Relaxed crystal structures

NiB4 (R-3m), relaxed in r2SCAN:
{"group": "R-3m", "cell": {"a": 2.903, "c": 14.948}, "sites": [["Ni", "3a", 0, 0, 0], ["B", "6c", 0, 0, 0.1382], ["B", "6c", 0, 0, 0.2503]]}
